Relaxed surfaces of HgNH2Cl (Pmma)

Miller indices refer to the conventional cell with roughly a = 6.8 Å, b = 4.5 Å, c = 5.1 Å. A slab's termination, or an adsorbate's site, needn't be the most stable one. Unless it was free, the lattice is the bulk crystal's, which may come from another functional.

A (011) slab (8 Cl, 16 H, 8 Hg and 8 N atoms), relaxed in r2SCAN+rVV10:
40
Lattice="6.6994 0 0 0 6.7966 0 0 0 27.7362" pbc="T T F"
H 0.002 5.097 7.186
N 6.599 5.097 8.196
Cl 3.263 5.097 8.331
H 5.588 5.097 8.386
Hg 0.88 3.426 9
Hg 0.88 6.768 9
H 2.849 1.699 9.313
N 1.869 1.699 9.616
Cl 5.183 1.699 9.717
H 3.873 5.097 10.458
H 1.896 1.699 10.644
Cl 0.587 5.097 11.447
N 3.867 5.097 11.489
H 2.875 5.097 11.742
Hg 4.786 0.008 12.234
Hg 4.786 3.39 12.234
H 0.007 1.699 12.791
Cl 2.285 1.699 12.873
N 5.708 1.699 13.025
H 1.117 5.097 13.688
H 5.662 1.699 14.048
N 1.072 5.097 14.711
H 0.073 5.097 14.945
Cl 4.494 5.097 14.863
Hg 1.994 3.406 15.502
Hg 1.994 6.788 15.502
H 3.904 1.699 15.994
N 2.912 1.699 16.248
Cl 6.193 1.699 16.289
H 4.883 5.097 17.093
H 2.906 1.699 17.278
Cl 1.596 5.097 18.019
N 4.91 5.097 18.12
H 3.931 5.097 18.423
Hg 5.899 0.028 18.736
Hg 5.899 3.37 18.736
H 1.191 1.699 19.35
Cl 3.516 1.699 19.405
N 0.18 1.699 19.54
H 0.078 1.699 20.551

A (001) slab (6 Cl, 12 H, 6 Hg and 6 N atoms), relaxed in r2SCAN+rVV10:
30
Lattice="4.3771 0 0 0 6.7966 0 0 0 27.9587" pbc="T T F"
H 0.814 1.699 7.106
H 3.564 1.699 7.106
Cl 2.189 5.097 7.594
N 0 1.699 7.713
Hg 0 3.424 8.922
Hg 0 6.771 8.922
N 0 5.097 10.161
Cl 2.189 1.699 10.289
H 0.821 5.097 10.775
H 3.556 5.097 10.775
H 0.817 1.699 12.153
H 3.56 1.699 12.153
Cl 2.189 5.097 12.605
N 0 1.699 12.772
Hg 0 0 13.979
Hg 0 3.398 13.979
N 0 5.097 15.186
Cl 2.189 1.699 15.354
H 0.817 5.097 15.805
H 3.56 5.097 15.805
H 0.821 1.699 17.184
H 3.556 1.699 17.184
Cl 2.189 5.097 17.669
N 0 1.699 17.798
Hg 0 0.025 19.037
Hg 0 3.373 19.037
N 0 5.097 20.246
Cl 2.189 1.699 20.364
H 0.814 5.097 20.853
H 3.564 5.097 20.853

A (012) slab (10 Cl, 20 H, 10 Hg and 10 N atoms), relaxed in r2SCAN+rVV10:
50
Lattice="6.7966 0 0 0 10.1172 0 0 0 26.9273" pbc="T T F"
H 5.097 1.463 7.268
H 5.097 2.915 8.026
N 5.097 1.912 8.179
Cl 1.699 3.738 8.961
H 5.097 5.36 9.226
Hg 3.418 1.282 9.293
Hg 6.777 1.282 9.293
Cl 5.097 8.955 9.269
H 5.097 6.777 10.027
N 1.699 0.567 10.218
N 5.097 5.757 10.161
H 1.699 9.657 10.264
H 1.699 0.897 11.193
Hg 0.015 5.147 11.196
Hg 3.383 5.147 11.196
Cl 1.699 7.618 11.176
Cl 5.097 2.488 11.401
H 5.097 9.113 11.474
N 1.699 4.483 12.236
H 1.699 3.463 12.326
H 5.097 0.356 12.38
N 5.097 9.452 12.446
H 1.699 4.847 13.192
Cl 1.699 1.341 13.375
Hg 0 8.82 13.464
Hg 3.398 8.82 13.464
Cl 5.097 6.181 13.552
H 5.097 2.675 13.735
H 1.699 7.166 14.547
N 1.699 8.187 14.481
H 5.097 4.059 14.601
N 5.097 3.039 14.691
Cl 1.699 5.034 15.526
H 1.699 8.526 15.454
Hg 3.414 2.375 15.731
Hg 6.781 2.375 15.731
H 5.097 6.625 15.735
Cl 5.097 10.021 15.751
N 5.097 6.955 16.709
H 5.097 7.982 16.663
N 1.699 1.765 16.766
H 1.699 0.745 16.9
Hg 0.02 6.239 17.634
Hg 3.379 6.239 17.634
H 1.699 2.162 17.701
Cl 1.699 8.684 17.659
Cl 5.097 3.784 17.967
N 1.699 5.61 18.748
H 1.699 4.606 18.901
H 1.699 6.059 19.659

A (010) slab (6 Cl, 12 H, 6 Hg and 6 N atoms), relaxed in r2SCAN+rVV10:
30
Lattice="5.0718 0 0 0 6.7966 0 0 0 27.2712" pbc="T T F"
Cl 1.602 5.097 7.444
H 1.763 1.699 8.192
H 3.296 5.097 8.684
N 1.303 1.699 9.1
Hg 0.175 3.444 9.301
Hg 0.175 6.75 9.301
N 3.997 5.097 9.446
H 2.038 1.699 9.82
H 3.462 5.097 10.317
Cl 3.675 1.699 11.399
Cl 1.454 5.097 11.522
H 1.776 1.699 12.724
H 3.214 5.097 12.915
Hg 0 0 13.636
N 1.197 1.699 13.571
Hg 0 3.398 13.636
N 3.875 5.097 13.7
H 1.858 1.699 14.356
H 3.296 5.097 14.547
Cl 3.618 1.699 15.749
Cl 1.397 5.097 15.873
H 1.61 1.699 16.955
H 3.034 5.097 17.452
N 1.074 1.699 17.825
Hg 4.896 0.046 17.97
Hg 4.896 3.352 17.97
N 3.768 5.097 18.172
H 1.776 1.699 18.587
H 3.308 5.097 19.079
Cl 3.47 1.699 19.827

A (100) slab (8 Cl, 16 H, 8 Hg and 8 N atoms), relaxed in r2SCAN+rVV10:
40
Lattice="6.6994 0 0 0.9799 6.6274 0 0 0 27.7331" pbc="T T F"
Cl 3.818 0.548 7.632
Cl 1.101 3.697 7.632
Hg 6.58 5.679 7.611
H 5.245 3.44 8.445
H 4.17 4.685 8.445
N 4.254 3.671 8.49
H 1.486 0.199 8.683
H 0.414 1.441 8.683
N 0.506 0.437 8.827
Hg 3.572 3.083 10.273
Hg 7.572 6.535 10.689
H 2.836 1.37 12.124
N 2.772 2.392 12.073
H 1.77 2.606 12.124
Cl 6.242 2.552 12.103
Cl 3.437 5.802 12.103
H 6.811 4.8 12.482
N 6.747 5.822 12.459
H 5.745 6.036 12.482
Hg 3.776 3.258 13.665
Hg 0.064 0.055 14.069
H 5.774 3.905 15.251
N 4.772 4.119 15.274
H 4.708 5.141 15.251
H 2.07 0.708 15.609
Cl 4.297 0.762 15.63
H 1.003 1.944 15.609
Cl 1.382 4.139 15.63
N 1.068 0.921 15.66
Hg 3.947 3.406 17.044
Hg 0.268 0.231 17.46
N 3.334 2.877 18.906
H 3.426 1.873 19.05
H 2.354 3.115 19.05
N 7.265 6.27 19.243
H 7.348 5.256 19.288
H 6.274 6.501 19.288
Cl 6.721 2.765 20.101
Hg 4.939 4.262 20.123
Cl 3.719 6.244 20.101

A (001) slab (8 Cl, 16 H, 8 Hg and 8 N atoms), relaxed in r2SCAN+rVV10 with the first 12 atoms held:
40
Lattice="4.3771 0 0 0 6.7966 0 0 0 33.0305" pbc="T T F"
Hg 0 0 13.979
Hg 0 3.398 13.979
N 0 5.097 15.19
Cl 2.189 1.699 15.417
H 0.828 5.097 15.817
H 3.549 5.097 15.817
H 0.828 1.699 17.214
H 3.549 1.699 17.214
Cl 2.189 5.097 17.613
N 0 1.699 17.84
Hg 0 0 19.051
Hg 0 3.398 19.051
H 0.814 1.699 7.118
H 3.563 1.699 7.118
Cl 2.189 5.097 7.606
N 0 1.699 7.725
Hg 0 3.424 8.934
Hg 0 6.771 8.934
N 0 5.097 10.172
Cl 2.189 1.699 10.299
H 0.821 5.097 10.785
H 3.556 5.097 10.785
H 0.817 1.699 12.157
H 3.56 1.699 12.157
Cl 2.189 5.097 12.608
N 0 1.699 12.776
N 0 5.097 20.255
Cl 2.189 1.699 20.422
H 0.817 5.097 20.874
H 3.56 5.097 20.874
H 0.821 1.699 22.245
H 3.556 1.699 22.245
Cl 2.189 5.097 22.732
N 0 1.699 22.859
Hg 0 0.025 24.096
Hg 0 3.373 24.096
N 0 5.097 25.305
Cl 2.189 1.699 25.424
H 0.814 5.097 25.913
H 3.563 5.097 25.913

A (011) slab (12 Cl, 24 H, 12 Hg and 12 N atoms), relaxed in r2SCAN+rVV10 with the first 20 atoms held:
60
Lattice="6.6994 0 0 0 6.7966 0 0 0 34.3635" pbc="T T F"
H 5.669 1.699 14.039
N 1.043 5.097 14.734
Cl 4.478 5.097 14.808
H 0.028 5.097 14.951
Hg 1.96 0 15.525
Hg 1.96 3.398 15.525
H 3.892 1.699 16.098
Cl 6.141 1.699 16.242
N 2.876 1.699 16.316
H 4.949 5.097 17.011
H 2.81 1.699 17.352
N 4.883 5.097 18.048
Cl 1.618 5.097 18.121
H 3.867 5.097 18.265
Hg 5.799 0 18.839
Hg 5.799 3.398 18.839
H 1.032 1.699 19.412
N 0.017 1.699 19.63
Cl 3.281 1.699 19.556
H 2.09 5.097 20.325
H 0.047 5.097 7.205
N 6.637 5.097 8.215
Cl 3.284 5.097 8.317
H 5.625 5.097 8.397
Hg 0.915 3.426 9.022
Hg 0.915 6.769 9.022
H 2.883 1.699 9.347
N 1.902 1.699 9.646
Cl 5.211 1.699 9.695
H 3.901 5.097 10.435
H 1.923 1.699 10.674
Cl 0.621 5.097 11.471
N 3.896 5.097 11.466
H 2.904 5.097 11.722
Hg 4.807 0.008 12.221
Hg 4.807 3.391 12.221
H 0.023 1.699 12.786
Cl 2.301 1.699 12.93
N 5.722 1.699 13.014
H 1.109 5.097 13.712
H 6.65 1.699 20.652
N 2.037 5.097 21.35
Cl 5.458 5.097 21.434
H 1.037 5.097 21.578
Hg 2.952 3.406 22.142
Hg 2.952 6.789 22.142
H 4.855 1.699 22.642
Cl 0.439 1.699 22.893
N 3.863 1.699 22.897
H 5.837 5.097 23.69
H 3.858 1.699 23.928
Cl 2.549 5.097 24.668
N 5.858 5.097 24.717
H 4.876 5.097 25.016
Hg 0.144 0.027 25.342
Hg 0.144 3.371 25.342
H 2.135 1.699 25.967
Cl 4.475 1.699 26.047
N 1.123 1.699 26.149
H 1.012 1.699 27.159
